Monoclinic BaAs2 from first principles

BaAs2 was built from RaN2 (C2/c; itself a constructed crystal) by replacing Ra by Ba, then replacing N by As.

The geometry is from r2SCAN (our DFT code, 500 eV cutoff) under symmetry constraints. Values from the hybrid HSE06 (our DFT code), PBEsol (our DFT code) and the machine-learned potential PET-OMat-S follow a separate relaxation.

Computing times, on virtual CPUs of a shared AMD EPYC server
Method | k-points | One run
r2SCAN (our DFT code) | 9×9×5 | 2.4 min on 1 CPU
r2SCAN (VASP) | 9×9×5 | not given
PBEsol (our DFT code) | 9×9×5 | 91 s on 1 CPU
r2SCAN+rVV10 (VASP) | 9×9×5 | not given
OFR2 (VASP) | 9×9×5 | not given
HSE06 (our DFT code) | 9×9×5 | 53 s on 8 CPUs
PET-OMat-S | n/a | under 1 s on 1 CPU
One run is the wall time to compute the 6-atom cell from scratch, at fixed geometry with those k-points, plus any analysis of its bands, orbitals and charges, which differs between methods.

An atom moved by 1.0 Å as the cell relaxed, so its bonds may not be those that it was built with. The cell's proportions changed by 35% as it relaxed.

{"space_group": "C2/c (No. 15)", "abc_angstrom": [7.965, 4.66, 9.354], "angles": [90, 90.43, 90], "sites": [["As", "8f", 0.3331, 0.0231, 0.5175], ["Ba", "4e", 0, 0.0159, 0.75]]}

Property | r2SCAN | HSE06 | PBEsol | PET-OMat-S
Formation energy (eV/atom) | −0.918 | −0.839 | −0.809 | −0.757
Volume per atom (Å³) | 28.93 | 28.61 | 27.51 | 29.76
Bulk modulus (GPa) | n/a | 45 | 47 | 36
Shear modulus (GPa) | n/a | 8 | 20 | 15
Debye temperature from elasticity (K) | n/a | 136 | 205 | 182
Highest TO phonon at Γ (cm⁻¹) | 146 | 142 | 139 | 128

It has no band gap in r2SCAN. It has none in HSE06 either.

At 0 K, r2SCAN finds no imaginary vibration at the zone centre, though local-orbital PBEsol in the program SIESTA finds it unstable against strain.